Relaxed surfaces of Mg5ZnO6 (C2/m)

Miller indices refer to the conventional cell with roughly a = 5.2 Å, b = 9.1 Å, c = 5.2 Å, beta = 109.6°. A slab's termination, or an adsorbate's site, needn't be the most stable one. Unless it was free, the lattice is the bulk crystal's, which may come from another functional.

A (131) slab (25 Mg, 30 O and 5 Zn atoms), relaxed in r2SCAN:
60
Lattice="6.6635 0 0 2.668 8.0017 0 0 0 22.7942" pbc="T T F"
O 4.662 0.666 7.128
Mg 2.665 1.335 7.215
O 7.329 2 7.165
Mg 5.332 2.674 7.205
O 3.333 3.321 7.171
Mg 1.349 4.002 7.196
O 6.009 4.666 7.162
Zn 4.001 5.334 7.21
O 8.655 6.006 7.167
Mg 6.653 6.666 7.205
O 4.673 7.347 7.173
Mg 2.668 7.997 7.208
Zn 4.665 0.664 9.272
O 2.644 1.344 9.294
Mg 7.323 2.004 9.285
O 5.342 2.694 9.292
Mg 3.332 3.338 9.293
O 1.336 4.003 9.268
Mg 5.998 4.67 9.289
O 3.996 5.333 9.328
Mg 2.003 6 9.289
O 6.658 6.641 9.292
Mg 4.674 7.329 9.284
O 2.689 7.992 9.29
Mg 0 0 11.397
O 4.661 0.664 11.415
Mg 2.667 1.332 11.394
O 0.659 1.974 11.393
Mg 5.34 2.663 11.385
O 3.352 3.323 11.394
Zn 1.334 4.001 11.397
O 5.979 4.678 11.4
Mg 3.992 5.339 11.409
O 8.673 6.028 11.401
Mg 6.665 6.67 11.4
O 4.671 7.338 11.379
O 6.642 0.01 13.505
Mg 4.657 0.673 13.51
O 2.673 1.361 13.502
Mg 7.328 2.002 13.505
O 5.335 2.669 13.466
Mg 3.333 3.332 13.505
O 7.996 3.999 13.526
Mg 5.999 4.664 13.501
O 3.989 5.307 13.503
Mg 2.009 5.998 13.509
O 6.688 6.657 13.501
Zn 4.666 7.337 13.522
Mg 6.663 0.005 15.586
O 4.658 0.654 15.621
Mg 2.679 1.335 15.589
O 0.677 1.995 15.627
Zn 5.331 2.668 15.584
O 3.323 3.335 15.632
Mg 7.982 4 15.599
O 5.999 4.681 15.624
Mg 3.999 5.328 15.589
O 2.003 6.001 15.629
Mg 6.666 6.667 15.579
O 4.67 7.335 15.666

A (10-1) slab (25 Mg, 30 O and 5 Zn atoms), relaxed in r2SCAN:
60
Lattice="5.9595 0 0 0 8.9404 0 0 0 22.812" pbc="T T F"
O 2.979 0 7.132
O 5.958 0 7.182
Mg 1.49 1.498 7.216
Mg 4.469 1.48 7.221
O 2.987 2.97 7.177
O 5.951 2.973 7.17
Zn 1.489 4.47 7.21
Mg 4.469 4.47 7.195
O 2.987 5.97 7.177
O 5.951 5.967 7.17
Mg 1.49 7.442 7.216
Mg 4.469 7.461 7.221
Mg 0.001 0 9.288
Zn 2.978 0 9.282
O 1.475 1.509 9.298
O 4.485 1.509 9.301
Mg 0 2.995 9.297
Mg 2.979 2.982 9.298
O 1.49 4.47 9.337
O 4.47 4.47 9.272
Mg 0 5.945 9.297
Mg 2.979 5.958 9.298
O 1.475 7.432 9.298
O 4.485 7.431 9.301
O 0 0 11.379
O 2.98 0 11.433
Mg 1.49 1.477 11.406
Mg 4.47 1.49 11.406
O 0.014 2.961 11.409
O 2.967 2.961 11.403
Mg 1.49 4.47 11.406
Zn 4.47 4.47 11.406
O 0.014 5.98 11.409
O 2.967 5.98 11.403
Mg 1.49 7.463 11.406
Mg 4.47 7.45 11.406
Zn 0.003 0 13.53
Mg 2.979 0 13.524
O 1.506 1.509 13.514
O 4.455 1.509 13.51
Mg 0.001 2.982 13.514
Mg 2.98 2.995 13.515
O 1.491 4.47 13.474
O 4.471 4.47 13.539
Mg 2.98 5.945 13.515
Mg 0.001 5.958 13.514
O 1.506 7.432 13.514
O 4.455 7.431 13.51
O 2.982 0 15.63
Mg 1.491 1.498 15.596
Mg 4.471 1.48 15.591
O 2.989 2.973 15.642
O 5.953 2.97 15.635
Zn 1.491 4.47 15.602
Mg 4.472 4.47 15.617
O 2.989 5.967 15.642
O 5.953 5.97 15.635
Mg 1.491 7.442 15.596
Mg 4.471 7.461 15.591
O 0.001 0 15.68
